Relaxed structures: P63mc InN(10-10) on P63mc ZnO(11-20)

3 cells of InN(10-10) on 2 of ZnO(11-20), with [0001] along [1-100]; the film is strained by −2.1% and −2.2% in the plane and +2.0% along its normal. The learned potential PET-MAD placed the film on the substrate, for up to three pairs of terminations. DFT then relaxed up to 6 Å on each side of the interface, with the rest of the substrate held and the rest of the film rigid, and the same atoms of each slab alone.

The strained slab of P63mc InN(10-10) alone (48 In and 48 N atoms), relaxed in r2SCAN+rVV10:
96
Lattice="0 5.5981 0 -10.4037 0 0 0 0 38.4" pbc="T T F"
N -9.23 4.642 7.683
N -5.762 4.642 7.683
N -2.294 4.642 7.683
In -9.23 1.061 7.971
In -5.762 1.061 7.971
In -2.294 1.061 7.971
In -7.496 4.046 8.71
In -4.028 4.046 8.71
In -0.56 4.046 8.71
N -7.496 1.912 8.813
N -4.028 1.912 8.813
N -0.56 1.912 8.813
N -7.496 4.683 10.828
N -4.028 4.683 10.828
N -0.56 4.683 10.828
In -7.496 1.225 10.892
In -4.028 1.225 10.892
In -0.56 1.225 10.892
N -9.23 1.902 11.929
N -5.762 1.902 11.929
N -2.295 1.902 11.929
In -9.23 4.055 11.903
In -5.762 4.055 11.903
In -2.294 4.055 11.903
In -9.23 1.244 13.972
In -5.762 1.244 13.972
In -2.294 1.244 13.972
N -9.23 4.693 13.964
N -5.762 4.693 13.964
N -2.294 4.693 13.964
In -7.496 4.043 15.044
In -4.028 4.043 15.044
In -0.56 4.043 15.044
N -7.496 1.895 15.052
N -4.028 1.895 15.052
N -0.56 1.895 15.052
In -7.496 1.244 17.1
In -4.028 1.244 17.1
In -0.56 1.244 17.1
N -7.496 4.693 17.092
N -4.028 4.693 17.092
N -0.56 4.693 17.092
N -9.23 1.895 18.18
N -5.762 1.895 18.18
N -2.294 1.895 18.18
In -9.23 4.043 18.172
In -5.762 4.043 18.172
In -2.294 4.043 18.172
In -9.23 1.244 20.229
In -5.762 1.244 20.229
In -2.294 1.244 20.229
N -9.23 4.693 20.22
N -5.762 4.693 20.22
N -2.294 4.693 20.22
N -7.496 1.895 21.308
N -4.028 1.895 21.308
N -0.56 1.895 21.308
In -7.496 4.043 21.3
In -4.028 4.043 21.3
In -0.56 4.043 21.3
N -7.496 4.693 23.348
N -4.028 4.693 23.348
N -0.56 4.693 23.348
In -7.496 1.244 23.357
In -4.028 1.244 23.357
In -0.56 1.244 23.357
N -9.23 1.895 24.436
N -5.762 1.895 24.436
N -2.294 1.895 24.436
In -9.23 4.043 24.428
In -5.762 4.043 24.428
In -2.294 4.043 24.428
In -9.23 1.258 26.495
In -5.762 1.258 26.495
In -2.294 1.258 26.495
N -9.231 4.704 26.472
N -5.763 4.704 26.472
N -2.295 4.704 26.472
In -7.497 4.024 27.497
In -4.029 4.024 27.497
In -0.561 4.024 27.497
N -7.496 1.884 27.577
N -4.029 1.884 27.577
N -0.561 1.884 27.577
N -7.497 4.71 29.588
N -4.029 4.71 29.588
N -0.562 4.71 29.588
In -7.495 1.245 29.69
In -4.027 1.245 29.69
In -0.559 1.245 29.69
In -9.231 3.848 30.398
In -5.763 3.848 30.398
In -2.296 3.848 30.398
N -9.23 1.843 30.718
N -5.763 1.843 30.718
N -2.295 1.843 30.718
